Relaxed structures: Im-3m Fe(110) on Pm-3m TmAu(110)

6 cells of Fe(110) on 2 of TmAu(110), with [1-1-1] along [1-10]; the film is strained by +0.4% and +0.4% in the plane and −0.4% along its normal. The learned potential PET-MAD placed the film on the substrate, for up to three pairs of terminations. DFT then relaxed up to 6 Å on each side of the interface, with the rest of the substrate held and the rest of the film rigid, and the same atoms of each slab alone.

The interface (Au10Fe36Tm10), relaxed in r2SCAN+rVV10:
56
Lattice="0 4.9633 0 -7.0191 0 0 0 0 36" pbc="T T F"
Tm -3.51 4.962 6.537
Tm -0.001 4.962 6.537
Au -5.27 2.479 6.846
Au -1.76 2.479 6.846
Au -5.265 4.957 9.031
Au -1.755 4.957 9.031
Tm -3.512 2.475 9.229
Tm -0.003 2.475 9.229
Tm -3.51 0 11.777
Tm 0 0 11.777
Au -5.264 2.482 11.777
Au -1.755 2.482 11.777
Au -1.691 0.022 14.191
Tm -3.509 2.48 14.17
Au -5.324 4.937 14.186
Tm 0 2.481 14.254
Tm -3.51 0 16.584
Au -1.837 2.376 16.635
Au -5.192 2.599 16.627
Tm -7.017 0.005 16.734
Fe -0.022 2.502 18.886
Fe -2.319 0.883 19.015
Fe -4.725 1.596 19.003
Fe -2.343 3.402 19.006
Fe -4.752 4.118 19.013
Fe -0.028 0.022 19.294
Fe -3.535 0.021 21.027
Fe -1.186 1.691 21.037
Fe -3.535 2.502 21.026
Fe -5.884 3.313 21.036
Fe -5.847 0.854 21.102
Fe -1.223 4.149 21.103
Fe -0.025 0.021 23.072
Fe -2.369 0.846 23.051
Fe -4.697 1.685 23.061
Fe -0.025 2.503 23.061
Fe -2.373 3.32 23.062
Fe -4.701 4.16 23.05
Fe -3.535 0.022 25.06
Fe -5.875 0.849 25.06
Fe -1.195 1.676 25.06
Fe -3.535 2.503 25.06
Fe -5.875 3.331 25.06
Fe -1.195 4.158 25.06
Fe -0.026 0.022 27.071
Fe -2.365 0.849 27.071
Fe -4.705 1.676 27.071
Fe -0.026 2.503 27.071
Fe -2.365 3.331 27.071
Fe -4.705 4.158 27.071
Fe -3.535 0.022 29.081
Fe -5.875 0.849 29.081
Fe -1.195 1.676 29.081
Fe -3.535 2.503 29.081
Fe -5.875 3.331 29.081
Fe -1.195 4.158 29.081

The strained slab of Im-3m Fe(110) alone (Fe36), relaxed in r2SCAN+rVV10:
36
Lattice="0 4.9633 0 -7.0191 0 0 0 0 24" pbc="T T F"
Fe -0.025 0.045 6.993
Fe -2.365 0.873 6.993
Fe -4.705 1.7 6.993
Fe -0.025 2.527 6.993
Fe -2.365 3.354 6.993
Fe -4.705 4.181 6.993
Fe -3.535 0.045 8.984
Fe -5.875 0.873 8.984
Fe -1.195 1.7 8.984
Fe -3.535 2.527 8.984
Fe -5.875 3.354 8.984
Fe -1.195 4.181 8.984
Fe -0.025 0.045 10.995
Fe -2.365 0.873 10.995
Fe -4.705 1.7 10.995
Fe -0.025 2.527 10.995
Fe -2.365 3.354 10.995
Fe -4.705 4.181 10.995
Fe -3.535 0.045 13.005
Fe -5.875 0.873 13.005
Fe -1.195 1.7 13.005
Fe -3.535 2.527 13.005
Fe -5.875 3.354 13.005
Fe -1.195 4.181 13.005
Fe -0.025 0.045 15.016
Fe -2.365 0.873 15.016
Fe -4.705 1.7 15.016
Fe -0.025 2.527 15.016
Fe -2.365 3.354 15.016
Fe -4.705 4.181 15.016
Fe -3.535 0.045 17.026
Fe -5.875 0.873 17.026
Fe -1.195 1.7 17.026
Fe -3.535 2.527 17.026
Fe -5.875 3.354 17.026
Fe -1.195 4.181 17.026
